Relaxed structures: Ge/Si0.84375Ge0.15625 on Si0.5Ge0.5(001)

Each layer is strained to the substrate's lattice, and an alloy is one quasirandom cell.

A superlattice of the two layers (Ge56Si40), relaxed in r2SCAN:
96
Lattice="7.8362 0 0 0 7.8362 0 0 0 33.3989" pbc="T T T"
Ge 0.006 0.023 0.724
Ge 0 3.894 0.725
Ge 3.918 3.92 0.691
Ge 3.913 7.834 0.699
Ge 5.871 0.002 2.145
Ge 1.967 3.915 2.147
Ge 5.869 3.915 2.146
Ge 1.965 0.002 2.154
Ge 1.964 1.96 3.585
Ge 5.872 1.959 3.582
Ge 1.961 5.876 3.58
Ge 5.875 5.877 3.577
Ge 0 1.96 5.013
Ge 3.919 1.959 5.02
Ge 0 5.877 5.012
Ge 3.918 5.877 5.015
Ge 0 0 6.447
Ge -0.001 3.918 6.448
Ge 3.919 3.919 6.451
Ge 3.918 7.835 6.45
Ge 1.959 0 7.883
Ge 5.877 0 7.883
Ge 1.959 3.918 7.883
Ge 5.877 3.918 7.883
Ge 1.959 1.959 9.318
Ge 5.877 1.959 9.317
Ge 1.959 5.878 9.318
Ge 5.877 5.877 9.317
Ge 3.919 1.959 10.753
Ge 7.835 1.958 10.75
Ge 3.919 5.877 10.754
Ge 7.835 5.878 10.751
Ge 3.919 0.001 12.189
Ge 7.834 0 12.186
Ge 0 3.918 12.182
Ge 3.918 3.918 12.189
Ge 1.954 3.92 13.619
Ge 5.882 3.92 13.62
Ge 1.957 7.834 13.618
Ge 5.879 7.834 13.627
Ge 1.951 1.958 15.047
Ge 5.885 1.963 15.056
Ge 1.953 5.879 15.054
Ge 5.883 5.874 15.063
Ge 0.004 1.956 16.507
Ge 3.914 1.981 16.473
Ge 0.004 5.88 16.508
Ge 3.913 5.857 16.484
Si 0.001 0.001 17.901
Ge 3.918 0.007 17.896
Si 0.025 3.918 17.879
Si 3.893 3.912 17.87
Si 1.962 3.914 19.228
Ge 5.873 3.914 19.229
Si 1.936 0.003 19.253
Si 5.9 0.003 19.254
Si 5.88 1.938 20.606
Si 1.956 1.962 20.585
Si 1.98 5.874 20.565
Si 5.857 5.897 20.586
Si 0.003 1.958 21.932
Si 3.915 1.955 21.926
Ge 0.004 5.878 21.938
Si 3.915 5.881 21.931
Si 0.004 0.03 23.293
Si 3.915 0.006 23.271
Si 0 3.889 23.286
Si 3.918 3.913 23.265
Si 1.963 0.011 24.615
Si 5.873 0.011 24.616
Si 1.959 3.907 24.608
Si 5.877 3.907 24.609
Si 1.954 5.877 25.917
Si 5.882 5.874 25.923
Si 1.959 1.96 25.965
Si 5.877 1.964 25.97
Si 0.004 1.957 27.315
Si 3.914 1.98 27.292
Ge 0.004 5.881 27.313
Ge 3.914 5.854 27.289
Si 0.001 0.026 28.688
Ge 3.918 0.03 28.683
Si 0.024 3.893 28.666
Si 3.893 3.888 28.659
Si 1.938 0.012 30.041
Si 5.899 0.012 30.043
Si 1.962 3.904 30.018
Ge 5.874 3.904 30.019
Si 1.982 5.873 31.342
Si 5.881 1.938 31.406
Si 1.956 1.962 31.384
Si 5.855 5.897 31.364
Si 0.004 1.96 32.725
Si 3.914 1.954 32.716
Ge 0.004 5.875 32.709
Si 3.914 5.881 32.703
